Relaxed point defects in BaSiP2 (I-42d)

Each is one defect in a periodic cell, named by the atoms that it adds and removes. Nearby atoms may have rearranged, and its site needn't be the most stable one. Unless it was free, the lattice is the bulk crystal's, which may come from another functional.

P in place of one Ba atom (Ba11P25Si12, charge -1), loosely relaxed in r2SCAN+rVV10:
48
Lattice="-7.0689 0 7.8 -7.0689 0 -7.8 -3.5344 -10.6033 -3.9" pbc="T T T"
P -8.884 -4.615 -8.865
P -12.483 -9.624 -8.667
Si -10.634 -10.598 -7.788
P -9.626 -8.787 -6.876
Ba -7.012 -3.217 -6.043
Ba -7.086 -10.457 -5.819
Si -10.56 -7.018 -5.846
Ba -14.316 -10.541 -5.732
P -8.746 -5.948 -4.989
P -12.317 -8.061 -4.862
P -5.275 -8.076 -4.887
P -5.223 -0.987 -4.677
Si -7.012 -6.985 -3.964
Si -14.123 -7.11 -3.889
Ba -3.496 -3.572 -3.856
Ba -10.562 -3.533 -3.874
P -15.152 -8.887 -2.961
P -8.115 -8.734 -2.99
P -13.118 -5.308 -2.945
P -6.005 -5.299 -2.869
P -8.113 -1.734 -2.88
Ba -3.552 -7.356 -2.121
Si -7.141 -10.486 -1.987
Ba -10.59 -7.017 -1.95
Si -7.06 -3.524 -1.972
Si -14.106 -3.599 -1.898
P -12.346 -9.59 -1.028
P -12.287 -2.558 -1.042
P -5.286 -2.504 -1.012
P -8.777 -4.557 -0.949
P -0.842 -1.044 -0.38
Si -3.555 -3.581 -0.079
Ba -14.121 -7.049 -0.009
Ba -6.978 -7.042 0.001
Si -10.573 -3.554 -0.021
Ba -7.1 -0.008 -0.004
Si -10.607 -10.518 0.059
P -9.57 -8.707 0.828
P -2.605 -1.664 0.781
P -11.625 -5.257 1.015
P -9.589 -1.802 1.049
P -4.533 -5.229 1.059
Si -10.603 -7.046 1.933
Ba -7.066 -3.546 1.915
Si -10.623 -0.016 1.982
P -8.785 -6.067 2.875
P -5.342 -1.009 2.904
P -8.069 -1.637 5.242

P in place of one Ba atom (Ba11P25Si12, charge -3), loosely relaxed in r2SCAN+rVV10:
48
Lattice="-7.0689 0 7.8 -7.0689 0 -7.8 -3.5344 -10.6033 -3.9" pbc="T T T"
P -8.923 -4.677 -8.837
P -12.457 -9.661 -8.35
P -9.499 -8.864 -6.668
Ba -7.016 -3.311 -5.954
Si -10.581 -7.065 -5.822
Ba -14.416 -10.571 -5.748
P -5.346 -7.961 -5.018
P -8.813 -5.954 -4.933
P -12.316 -8.126 -4.833
P -5.219 -1.019 -4.722
P -4.558 -9.721 -3.998
Si -14.098 -7.122 -3.879
Si -7.116 -6.997 -3.899
Ba -3.583 -3.691 -3.909
Ba -10.672 -3.393 -3.941
Si -6.984 -0.001 -3.783
P -15.16 -8.866 -2.939
P -7.943 -8.822 -2.879
P -13.115 -5.339 -2.902
P -6.06 -5.342 -2.822
P -8.077 -1.751 -2.846
Si -6.195 -10.211 -2.52
Ba -3.589 -7.412 -1.992
Ba -10.575 -7.096 -1.998
Si -14.224 -3.604 -1.969
Si -7.079 -3.547 -1.925
Ba -3.351 -0.083 -1.909
P -12.365 -9.647 -1.024
P -8.886 -4.558 -0.996
P -12.483 -2.534 -0.98
P -5.276 -2.548 -1.008
Ba -14.146 -7.128 -0.058
Si -10.695 -3.56 -0.057
Ba -7.065 -7.086 0.032
Si -3.538 -3.572 0.004
Ba -7.006 -0.052 0.075
P -9.651 -8.824 0.75
P -11.644 -5.335 0.975
P -4.565 -5.326 1.007
P -2.519 -1.876 1.044
P -9.661 -1.814 0.952
Si -10.516 -7.095 1.859
Ba -7.077 -3.502 1.95
Si -10.623 -0.021 1.955
P -5.382 -0.948 2.77
P -8.758 -6.1 2.852
Si -7.113 -0.174 3.845
P -8.18 -1.944 4.757

P in place of one Ba atom (Ba11P25Si12, charge -5), loosely relaxed in r2SCAN+rVV10:
48
Lattice="-7.0689 0 7.8 -7.0689 0 -7.8 -3.5344 -10.6033 -3.9" pbc="T T T"
P -12.429 -9.619 -8.684
P -8.909 -4.638 -8.671
Si -10.619 -10.591 -7.747
Ba -6.971 -7.12 -7.63
P -9.602 -8.827 -6.765
Si -10.682 -7.041 -5.856
Ba -7.081 -3.329 -5.9
Ba -14.596 -10.433 -5.659
P -4.652 -8.398 -4.882
P -12.388 -8.137 -4.875
P -9.114 -5.895 -4.796
P -5.224 -1.017 -4.632
Si -7.23 -7.064 -4.237
Si -14.065 -7.093 -3.803
Ba -3.598 -3.677 -3.825
Ba -10.727 -3.412 -3.766
P -6.184 -5.345 -3.072
P -8.072 -8.881 -3.033
P -15.094 -8.821 -2.777
P -8.144 -1.702 -2.832
P -13.129 -5.356 -2.725
Ba -3.529 -7.282 -2.059
Ba -10.583 -7.047 -2.13
Si -7.102 -3.537 -1.989
Si -7.148 -10.598 -1.877
Si -14.277 -3.575 -1.943
Ba -3.19 -0.023 -1.775
P -8.897 -4.508 -0.991
P -5.3 -2.523 -1.02
P -12.294 -9.614 -0.903
P -12.51 -2.52 -0.898
Ba -6.954 -6.986 -0.285
Si -10.708 -3.547 0.011
Ba -7.097 -0.037 0.031
Si -3.6 -3.547 0.071
P -9.44 -8.473 0.333
Si -10.628 -10.542 0.405
P -4.657 -5.316 0.967
P -9.676 -1.758 0.967
P -11.563 -5.305 1.124
P -2.616 -1.823 1.113
Si -10.293 -7.102 1.807
Ba -7.112 -3.51 1.844
Si -10.587 -0.012 2.098
P -10.734 -10.364 2.683
P -8.672 -6.04 2.947
P -5.398 -0.956 3.056
P -8.112 -2.114 4.487

P in place of one Ba atom (Ba11P25Si12, charge -2, atomic moments summing to 0.4 μB), loosely relaxed in r2SCAN+rVV10:
48
Lattice="-7.0689 0 7.8 -7.0689 0 -7.8 -3.5344 -10.6033 -3.9" pbc="T T T"
P -8.933 -4.598 -8.866
P -12.46 -9.598 -8.622
Si -10.603 -10.59 -7.776
P -9.581 -8.809 -6.816
Ba -6.99 -3.268 -6.016
Ba -6.918 -10.551 -5.806
Si -10.565 -7.027 -5.838
Ba -14.312 -10.532 -5.733
P -8.756 -5.952 -4.973
P -5.269 -8.049 -4.895
P -12.318 -8.047 -4.828
P -5.198 -0.971 -4.684
Si -7.014 -6.987 -3.956
Ba -10.593 -10.597 -3.925
Si -14.11 -7.059 -3.853
Ba -3.53 -3.598 -3.895
Ba -10.598 -3.53 -3.864
P -15.156 -8.865 -2.973
P -8.084 -8.745 -2.979
P -6.013 -5.306 -2.85
P -8.098 -1.735 -2.891
P -13.158 -5.265 -2.845
Ba -3.553 -7.346 -2.114
Si -7.099 -10.481 -1.955
Ba -10.586 -7.013 -1.961
Si -7.053 -3.516 -1.962
Si -14.207 -3.457 -1.859
P -12.341 -9.569 -1.07
P -8.785 -4.538 -0.96
P -12.31 -2.517 -1.035
P -5.279 -2.496 -1.007
P -0.922 -1.165 -0.222
Si -10.591 -3.526 -0.052
Si -10.61 -10.567 -0.022
Ba -14.129 -7.02 -0.01
Ba -7.017 -7.028 0.025
Si -3.578 -3.585 -0.028
P -9.593 -8.744 0.822
P -11.611 -5.256 0.99
P -9.586 -1.768 0.973
P -2.6 -1.734 0.975
P -4.566 -5.254 1.076
Si -10.589 -7.05 1.91
Si -10.615 0 1.949
Ba -7.074 -3.512 1.952
P -8.778 -6.067 2.861
P -5.301 -0.976 2.879
P -8.087 -1.798 4.741

P in place of one Ba atom (Ba11P25Si12, charge -4, atomic moments summing to 0.5 μB), loosely relaxed in r2SCAN+rVV10:
48
Lattice="-7.0689 0 7.8 -7.0689 0 -7.8 -3.5344 -10.6033 -3.9" pbc="T T T"
P -12.433 -9.624 -8.676
P -8.911 -4.629 -8.691
Ba -6.996 -7.088 -7.687
P -9.583 -8.86 -6.77
Ba -7.07 -3.286 -5.945
Si -10.629 -7.075 -5.848
Ba -14.635 -10.415 -5.65
P -12.369 -8.133 -4.874
P -8.934 -5.976 -4.887
P -4.674 -8.295 -4.841
P -5.22 -1.017 -4.642
Si -7.155 -7.143 -4.1
Ba -3.598 -3.687 -3.859
Si -7.09 -0.009 -3.855
Si -14.062 -7.088 -3.819
Ba -10.701 -3.465 -3.827
P -8.074 -8.907 -3.004
P -6.126 -5.41 -2.992
P -8.151 -1.731 -2.855
P -15.101 -8.807 -2.791
P -13.132 -5.344 -2.751
Ba -10.574 -7.031 -2.139
Ba -3.502 -7.285 -2.005
Si -14.282 -3.564 -1.964
Si -7.11 -3.563 -2.002
Ba -3.267 -0.044 -1.803
P -8.892 -4.526 -0.988
P -5.322 -2.556 -1.021
P -12.307 -9.594 -0.915
P -12.512 -2.513 -0.938
Ba -6.952 -6.993 -0.138
Si -10.71 -3.526 -0.018
Ba -7.116 -0.047 0.026
Si -3.602 -3.557 0.063
P -9.467 -8.469 0.331
Si -10.671 -10.521 0.412
P -9.684 -1.754 0.96
P -11.584 -5.288 1.079
P -4.607 -5.302 1.056
P -2.629 -1.816 1.082
Si -10.301 -7.049 1.771
Ba -7.111 -3.487 1.863
Si -10.593 0.001 2.084
Si -3.608 -0.022 2.055
P -10.865 -10.291 2.713
P -8.664 -6.028 2.918
P -5.407 -0.955 3.092
P -8.135 -2.079 4.501

Ba in place of one P atom (Ba13P23Si12, charge +1), relaxed in r2SCAN+rVV10:
48
Lattice="-7.0689 0 7.8 -7.0689 0 -7.8 -3.5344 -10.6033 -3.9" pbc="T T T"
P -12.327 -9.549 -8.879
P -8.78 -4.513 -8.733
Si -10.584 -10.599 -7.897
P -9.572 -8.708 -7.169
Ba -7.174 -10.498 -6.067
Si -10.588 -7.092 -5.932
Ba -7.013 -3.536 -5.88
P -8.81 -6.09 -5.004
P -5.296 -0.994 -5.03
P -12.302 -8.068 -4.807
P -5.26 -8.102 -4.78
Si -7.111 -7.086 -3.936
Ba -10.434 -3.531 -3.886
Si -13.932 -6.917 -3.676
P -6.169 -5.173 -3.171
Ba -16.093 -8.842 -2.865
P -8.114 -8.828 -2.915
P -12.947 -5.08 -2.92
P -8.018 -1.677 -2.879
Ba -10.596 -7.065 -2
Si -7.039 -3.498 -1.978
Si -7.104 -10.573 -1.911
Si -14.094 -3.479 -1.928
Ba -10.48 -0.08 -1.891
Ba -3.966 -6.579 -1.766
P -12.325 -9.621 -1.07
P -5.212 -2.508 -1.085
P -8.755 -4.612 -1.037
P -12.282 -2.508 -0.946
Ba -0.433 -0.433 -0.226
Ba -13.992 -6.957 -0.039
Si -10.521 -3.623 -0.034
Si -3.542 -3.541 0.018
Si -10.597 -10.588 0.067
Ba -7.044 -0.071 0.064
Ba -7.188 -7.171 0.203
P -11.547 -5.349 0.979
P -4.576 -5.287 1.022
P -9.399 -2.051 1.043
P -2.636 -1.87 1.179
P -9.589 -8.971 1.319
Si -10.398 -0.198 1.707
Si -10.575 -7.065 2.054
Ba -6.944 -3.601 2.11
P -5.282 -0.988 3.02
P -8.799 -6.074 3.053
Ba -10.587 -3.486 3.779
P -8.12 -1.794 4.824

Ba in place of one P atom (Ba13P23Si12, charge +3), loosely relaxed in r2SCAN+rVV10:
48
Lattice="-7.0689 0 7.8 -7.0689 0 -7.8 -3.5344 -10.6033 -3.9" pbc="T T T"
P -12.248 -9.643 -8.975
P -8.812 -4.479 -8.812
Ba -7.079 -6.955 -7.73
P -9.628 -8.812 -6.892
Si -10.716 -7.115 -5.853
Ba -7.023 -3.483 -5.829
Ba -7.221 -10.504 -5.715
P -8.893 -6.077 -4.973
P -5.347 -8.034 -4.878
P -12.567 -8.003 -4.785
P -5.057 -1.03 -4.82
Ba -10.63 -10.567 -3.959
Ba -10.518 -3.525 -4.035
Si -7.159 -7.067 -3.918
Si -6.986 -0.042 -3.91
Ba -3.641 -3.735 -3.766
Si -14.256 -6.725 -3.625
Ba -14.781 -9.72 -3.26
P -13.076 -4.942 -3.065
P -8.001 -1.804 -2.978
P -8.158 -8.79 -2.866
P -6.127 -5.37 -2.9
Ba -10.459 -0.072 -2.527
Si -7.095 -10.593 -2.037
Ba -10.728 -6.964 -2.048
Ba -3.526 -7.029 -1.961
Si -7.078 -3.574 -1.952
Si -14.185 -3.379 -1.993
P -8.92 -4.543 -1.099
P -12.345 -9.516 -1.012
P -5.323 -2.55 -1
P -12.374 -2.313 -0.976
Ba -0.4 -0.134 -0.162
Si -10.5 -10.401 -0.005
Ba -7.146 -7.063 -0.02
Si -10.648 -3.55 -0.045
Si -3.582 -3.593 -0.036
P -4.593 -5.38 0.874
P -9.486 -1.846 0.922
P -11.656 -5.279 0.953
P -2.615 -1.843 0.988
P -9.539 -8.861 1.312
Ba -7.006 -3.575 1.898
Si -10.646 -7 2
P -8.862 -5.947 2.847
P -5.357 -0.958 2.84
Si -9.817 -0.872 2.878
P -8.206 -1.556 4.693

Ba in place of one P atom (Ba13P23Si12, charge +5), loosely relaxed in r2SCAN+rVV10:
48
Lattice="-7.0689 0 7.8 -7.0689 0 -7.8 -3.5344 -10.6033 -3.9" pbc="T T T"
P -12.299 -9.678 -8.899
P -8.965 -4.607 -8.715
Ba -6.987 -6.884 -7.471
P -9.508 -8.826 -7.067
Si -10.516 -7.213 -5.871
Ba -7.104 -3.49 -5.774
Ba -7.112 -10.536 -5.728
P -5.225 -0.891 -5.154
P -12.38 -8.142 -4.956
P -8.875 -6.09 -4.852
P -5.198 -8.008 -4.815
Si -13.474 -6.233 -4.713
Ba -10.57 -10.587 -3.999
Si -7.074 -7.088 -3.891
Ba -10.673 -3.574 -3.902
Si -7.024 -0.071 -3.936
Ba -3.633 -3.741 -3.773
Ba -14.683 -8.799 -2.979
P -8.051 -1.808 -2.97
P -8.091 -8.859 -2.94
P -6.148 -5.348 -2.85
P -13.169 -5.34 -2.731
Ba -10.565 -0.165 -2.333
Ba -10.603 -7.081 -1.959
Si -14.329 -3.505 -1.993
Ba -3.74 -7.003 -1.878
Si -7.143 -3.573 -1.944
P -12.501 -2.462 -1.065
P -8.928 -4.562 -1.007
P -5.358 -2.552 -1.034
P -12.398 -9.552 -0.913
Ba -7.149 -7.18 -0.155
Si -10.699 -3.516 -0.084
Ba -0.259 -0.17 -0.069
Si -10.531 -10.504 0.003
Si -3.708 -3.566 0.073
P -9.669 -1.617 0.679
P -2.614 -1.874 1.006
P -11.581 -5.188 1.098
P -9.533 -8.886 1.236
P -4.723 -5.438 1.199
Ba -7.267 -3.363 1.74
Si -3.551 -0.039 1.903
Si -10.525 -6.979 1.951
Si -10.058 -0.775 2.65
P -5.373 -1.011 2.828
P -8.683 -6.141 3.096
P -8.237 -1.701 4.646

Ba in place of one P atom (Ba13P23Si12, charge -1), loosely relaxed in r2SCAN+rVV10:
48
Lattice="-7.0689 0 7.8 -7.0689 0 -7.8 -3.5344 -10.6033 -3.9" pbc="T T T"
P -12.333 -9.586 -8.897
P -8.791 -4.524 -8.768
Si -10.562 -10.595 -7.905
P -9.545 -8.698 -7.232
Ba -7.18 -10.501 -6.022
Si -10.575 -7.099 -5.994
Ba -7.033 -3.543 -5.917
P -8.868 -6.071 -4.986
P -5.289 -1.02 -5.007
P -12.266 -8.063 -4.847
P -5.328 -8.068 -4.831
Si -7.146 -7.069 -3.953
Ba -10.42 -3.483 -3.889
Si -13.875 -6.871 -3.723
P -6.174 -5.151 -3.191
P -12.939 -5.012 -2.964
Ba -15.895 -8.83 -2.857
P -8.131 -8.819 -2.897
P -8.012 -1.656 -2.854
Ba -10.636 -7.055 -2.017
Si -7.044 -3.497 -1.987
Si -7.126 -10.595 -1.9
Ba -3.948 -6.748 -1.913
Si -14.097 -3.448 -1.888
Ba -10.514 -0.089 -1.883
P -8.774 -4.614 -1.058
P -5.235 -2.506 -1.057
P -12.324 -9.631 -1.043
P -12.299 -2.499 -0.89
Ba -14.019 -6.945 -0.051
Ba -0.412 -0.272 -0.074
Si -10.53 -3.633 -0.013
Si -3.537 -3.562 -0.016
Si -10.599 -10.585 0.106
Ba -7.191 -7.185 0.149
Ba -7.093 -0.077 0.107
P -4.58 -5.34 0.903
P -11.548 -5.347 0.995
P -9.38 -2.124 1.127
P -2.649 -1.892 1.17
P -9.581 -8.976 1.359
Si -10.363 -0.249 1.735
Si -10.569 -7.066 2.069
Ba -6.91 -3.637 2.099
P -5.339 -0.991 2.993
P -8.8 -6.069 3.056
Ba -10.568 -3.487 3.845
P -8.116 -1.747 4.917

Ba in place of one P atom (Ba13P23Si12, charge -3), loosely relaxed in r2SCAN+rVV10:
48
Lattice="-7.0689 0 7.8 -7.0689 0 -7.8 -3.5344 -10.6033 -3.9" pbc="T T T"
P -8.771 -4.478 -8.713
Si -10.696 -10.576 -8.34
P -9.589 -8.795 -7.357
Si -10.542 -7.142 -6.093
Ba -7.238 -10.505 -6.046
Ba -6.971 -3.272 -5.815
P -8.851 -6.018 -5.098
P -12.244 -8.013 -4.865
P -5.404 -8.04 -4.897
P -4.855 -1.036 -4.796
Si -7.197 -7.037 -3.986
Ba -10.424 -3.489 -3.851
Si -13.898 -6.879 -3.673
P -6.156 -5.194 -3.143
P -8.264 -8.821 -3.05
P -7.978 -1.661 -2.971
Ba -15.72 -9.093 -2.937
P -12.968 -5.01 -2.877
Ba -10.679 -7.04 -2.058
Ba -3.868 -6.928 -2
Si -7.071 -3.492 -2.029
Ba -10.448 -0.031 -2.038
Si -7.268 -10.501 -1.907
Si -14.068 -3.385 -1.809
P -8.817 -4.637 -1.146
P -12.228 -9.617 -1.039
P -5.281 -2.514 -1.027
P -5.634 -9.439 -0.905
P -12.242 -2.409 -0.847
Ba -14.067 -6.94 -0.003
Si -10.501 -3.638 0.001
Si -3.556 -3.547 -0.004
Ba -0.589 -0.198 -0.005
Ba -7.196 -0.089 0.028
Si -10.591 -10.558 0.184
Ba -7.288 -7.056 0.221
P -4.562 -5.399 0.78
P -11.576 -5.312 1.019
P -9.168 -2.31 1.148
P -2.749 -1.863 1.232
P -9.595 -8.99 1.484
Si -10.134 -0.459 1.842
Si -10.586 -7.041 2.09
Ba -6.759 -3.697 2.156
P -5.385 -0.99 3.025
P -8.808 -6.1 3.12
Ba -10.497 -3.556 3.926
P -8.101 -1.727 4.975

Ba in place of one P atom (Ba13P23Si12, charge +2, atomic moments summing to 0.4 μB), loosely relaxed in r2SCAN+rVV10:
48
Lattice="-7.0689 0 7.8 -7.0689 0 -7.8 -3.5344 -10.6033 -3.9" pbc="T T T"
P -12.319 -9.6 -8.968
P -8.784 -4.477 -8.788
Ba -7.061 -6.964 -7.728
P -9.646 -8.808 -6.917
Si -10.713 -7.106 -5.866
Ba -7.196 -10.536 -5.797
Ba -7.021 -3.503 -5.824
P -8.889 -6.077 -4.977
P -5.347 -8.055 -4.87
P -5.199 -0.979 -4.933
P -12.559 -7.99 -4.789
Ba -10.627 -10.557 -3.976
Ba -10.508 -3.524 -4.016
Si -7.042 -0.02 -3.967
Si -7.153 -7.064 -3.923
Ba -3.591 -3.648 -3.749
Si -14.241 -6.709 -3.619
Ba -14.795 -9.689 -3.313
P -13.051 -4.947 -3.046
P -8.006 -1.794 -2.974
P -8.173 -8.787 -2.894
P -6.103 -5.358 -2.928
Ba -10.459 -0.083 -2.519
Si -7.126 -10.582 -2.038
Ba -10.733 -6.991 -2.029
Ba -3.525 -7.008 -1.962
Si -7.064 -3.573 -1.967
Si -14.114 -3.361 -1.94
P -8.889 -4.563 -1.106
P -12.359 -9.57 -0.993
P -5.318 -2.548 -0.99
P -12.3 -2.344 -0.956
Ba -0.376 -0.163 -0.117
Ba -7.16 -7.064 -0.013
Si -10.595 -3.556 -0.037
Si -3.566 -3.592 -0.03
Si -10.536 -10.473 0.051
P -4.601 -5.367 0.877
P -9.489 -1.786 0.852
P -11.625 -5.281 0.958
P -2.625 -1.835 1.007
P -9.551 -8.881 1.312
Ba -7.03 -3.549 1.924
Si -10.645 -7.015 2.012
Si -9.94 -0.885 2.812
P -8.87 -5.948 2.866
P -5.36 -0.965 2.86
P -8.14 -1.643 4.817

Ba in place of one P atom (Ba13P23Si12, charge +4, atomic moments summing to 0.4 μB), loosely relaxed in r2SCAN+rVV10:
48
Lattice="-7.0689 0 7.8 -7.0689 0 -7.8 -3.5344 -10.6033 -3.9" pbc="T T T"
P -12.362 -9.646 -8.897
P -8.926 -4.615 -8.705
Ba -6.971 -6.9 -7.448
P -9.52 -8.831 -7.057
Si -10.513 -7.203 -5.87
Ba -7.081 -10.566 -5.764
Ba -7.082 -3.483 -5.768
P -5.408 -0.742 -5.367
P -12.383 -8.13 -4.975
P -5.201 -8.011 -4.81
P -8.869 -6.088 -4.845
Si -13.49 -6.237 -4.691
Ba -10.571 -10.59 -4.025
Si -7.07 -0.043 -3.99
Si -7.07 -7.082 -3.885
Ba -10.667 -3.581 -3.884
Ba -3.579 -3.681 -3.761
P -8.1 -8.861 -2.965
Ba -14.65 -8.783 -2.96
P -8.048 -1.795 -2.966
P -6.121 -5.338 -2.866
P -13.133 -5.374 -2.716
Ba -10.581 -0.154 -2.333
Si -7.124 -3.567 -1.954
Ba -10.599 -7.12 -1.914
Ba -3.722 -7.01 -1.882
Si -14.229 -3.511 -1.932
P -8.901 -4.563 -1.013
P -5.339 -2.556 -1.025
P -12.421 -2.489 -1.039
P -12.459 -9.624 -0.894
Ba -7.146 -7.155 -0.146
Si -10.644 -3.502 -0.06
Ba -0.272 -0.179 -0.128
Si -10.588 -10.571 0.031
Si -3.674 -3.575 0.072
P -9.68 -1.567 0.659
P -2.613 -1.871 1.027
P -11.552 -5.183 1.103
P -9.558 -8.881 1.17
P -4.7 -5.421 1.182
Ba -7.291 -3.342 1.764
Si -3.579 -0.038 1.901
Si -10.525 -6.988 1.955
Si -10.231 -0.822 2.642
P -5.387 -1.02 2.838
P -8.688 -6.134 3.093
P -8.162 -1.791 4.784

Ba in place of one P atom (Ba13P23Si12, charge -2, atomic moments summing to 0.4 μB), loosely relaxed in r2SCAN+rVV10:
48
Lattice="-7.0689 0 7.8 -7.0689 0 -7.8 -3.5344 -10.6033 -3.9" pbc="T T T"
P -12.352 -9.585 -8.882
P -8.786 -4.517 -8.763
Si -10.562 -10.601 -7.917
P -9.539 -8.692 -7.251
Ba -7.189 -10.491 -6.082
Si -10.55 -7.102 -5.987
Ba -7.037 -3.545 -5.917
P -8.857 -6.051 -4.974
P -5.289 -1.025 -5.017
P -12.253 -8.076 -4.871
P -5.341 -8.071 -4.843
Si -7.148 -7.07 -3.949
Ba -10.437 -3.474 -3.867
Si -13.885 -6.933 -3.721
P -6.166 -5.148 -3.197
P -12.957 -5.045 -2.973
Ba -15.918 -8.854 -2.881
P -8.133 -8.825 -2.902
P -8.004 -1.661 -2.84
Ba -10.636 -7.052 -2.044
Si -7.03 -3.501 -1.984
Si -7.133 -10.594 -1.901
Ba -3.938 -6.748 -1.92
Si -14.083 -3.455 -1.899
Ba -10.514 -0.065 -1.933
P -12.316 -9.615 -1.032
P -8.757 -4.617 -1.044
P -5.225 -2.502 -1.044
P -12.279 -2.494 -0.913
Ba -14.014 -6.953 -0.07
Ba -0.417 -0.283 -0.097
Si -10.515 -3.62 -0.006
Si -3.528 -3.56 0
Si -10.584 -10.574 0.108
Ba -7.095 -0.083 0.119
Ba -7.201 -7.188 0.196
P -4.566 -5.34 0.914
P -11.556 -5.339 0.972
P -9.384 -2.112 1.157
P -2.641 -1.901 1.202
P -9.581 -8.965 1.378
Si -10.362 -0.204 1.716
Si -10.584 -7.045 2.083
Ba -6.922 -3.666 2.111
P -5.345 -1.005 2.977
P -8.855 -6.062 3.119
Ba -10.579 -3.462 3.861
P -8.1 -1.747 4.911

P in place of one Si atom (Ba32P65Si31, charge +1), relaxed in r2SCAN+rVV10:
128
Lattice="0 0 15.5999 0 -14.1377 7.8 14.1377 0 7.8" pbc="T T T"
P 1.707 -0.998 2.923
Ba 3.545 -3.535 3.914
Si 7.067 -0.005 3.918
P 1.021 -5.294 4.855
P 6.055 -1.767 4.898
Si 0.043 -3.519 5.837
Si 7.074 -3.535 5.861
Ba 3.57 -0.004 5.886
P 1.755 -9.579 6.831
P 5.3 -4.551 6.826
P 1.779 -2.501 6.835
P 8.84 -2.521 6.838
Si 3.527 -10.589 7.804
Ba 7.067 -7.069 7.801
Si 3.544 -3.531 7.807
P 2.496 -12.352 8.781
P 4.547 -8.832 8.784
P 2.517 -5.292 8.778
P 9.584 -5.305 8.786
P 4.558 -1.761 8.781
P 11.636 -1.784 8.779
Si 3.529 -7.061 9.75
Si 3.512 -14.091 9.774
Ba 7.065 -10.602 9.754
Si 10.598 -7.078 9.751
Ba -0.001 -3.534 9.755
Ba 7.065 -3.544 9.755
Si 3.536 -0.002 9.761
Si 10.615 -0.049 9.775
P 1.761 -8.081 10.716
P 8.832 -8.088 10.734
P 5.295 -6.055 10.736
P 12.365 -6.059 10.718
P 1.765 -1.017 10.735
P 5.29 -13.116 10.756
P 8.837 -1.026 10.756
Ba 3.533 -10.592 11.685
Ba 10.599 -10.606 11.705
Si 0 -7.066 11.693
Si 7.065 -7.07 11.705
Ba 3.535 -3.532 11.704
Ba 10.602 -3.547 11.686
P 14.133 0 11.708
P 0.993 -12.424 12.689
P 8.084 -12.376 12.692
P 6.053 -8.84 12.682
P 13.114 -8.829 12.681
P 1.017 -5.308 12.678
P 8.079 -5.298 12.679
P 6.046 -1.762 12.694
P 13.139 -1.712 12.692
Si 14.133 -10.598 13.648
Ba 3.539 -7.073 13.648
Ba 10.592 -7.074 13.647
Ba 3.524 -0.003 13.647
Si 7.068 -10.606 13.66
Si 7.06 -3.536 13.658
Ba 10.561 -0.005 13.687
P 5.309 -11.625 14.641
P 12.371 -11.619 14.627
P 1.77 -9.646 14.56
P 8.833 -9.6 14.647
P 5.295 -4.543 14.646
P 12.357 -4.495 14.558
P 1.758 -2.523 14.63
P 8.818 -2.518 14.642
Ba 7.101 -14.131 15.631
Si 3.532 -10.618 15.601
Si 10.614 -10.601 15.61
Ba 0.007 -7.102 15.571
Ba 7.066 -7.07 15.6
Ba 14.129 -7.034 15.572
Si 3.517 -3.538 15.611
Si 10.597 -3.52 15.6
Ba -0.001 -0.001 15.568
Ba 7.035 -0.008 15.63
Ba 14.136 0.001 15.634
P 2.516 -12.375 16.586
P 4.539 -8.839 16.564
P 11.619 -8.823 16.57
P 2.513 -5.314 16.573
P 9.593 -5.299 16.567
P 11.615 -1.762 16.583
P 9.642 -12.362 16.656
P 4.49 -1.775 16.653
Ba 14.133 -10.57 17.517
Ba 7.064 -10.6 17.556
Si 3.53 -7.076 17.551
Si 10.599 -7.065 17.551
Ba 7.068 -3.547 17.554
Si 10.592 0 17.562
P 5.302 -13.12 18.535
P 12.418 -13.144 18.529
P 1.757 -8.089 18.519
P 8.835 -8.083 18.531
P 5.292 -6.059 18.535
P 12.37 -6.053 18.52
P 8.825 -1.022 18.533
Si 7.062 -14.134 19.518
Ba 3.532 -10.6 19.496
Ba 10.588 -10.602 19.517
Si 7.065 -7.069 19.507
Ba 10.602 -3.538 19.497
Si 14.135 0 19.508
P 1.014 -12.367 20.477
P 8.077 -12.371 20.495
P 6.049 -8.837 20.48
P 13.11 -8.842 20.459
P 8.083 -5.3 20.477
P 13.119 -1.77 20.481
Si 14.085 -10.621 21.437
Ba 3.535 -7.075 21.449
Ba 10.595 -7.072 21.448
Si 14.133 -3.542 21.449
Ba 10.606 -0.006 21.446
Si 7.055 -10.605 21.461
P 5.287 -11.62 22.436
P 12.347 -11.64 22.433
P 8.826 -9.59 22.429
P 12.372 -4.562 22.43
Si 10.585 -10.607 23.408
Si 10.603 -3.548 23.405
P 9.574 -12.375 24.386
P 11.615 -8.844 24.376
Ba 14.135 -3.577 25.317
Ba 14.132 -10.614 25.357
P 12.362 -13.126 26.338
Si 14.129 -7.071 27.293
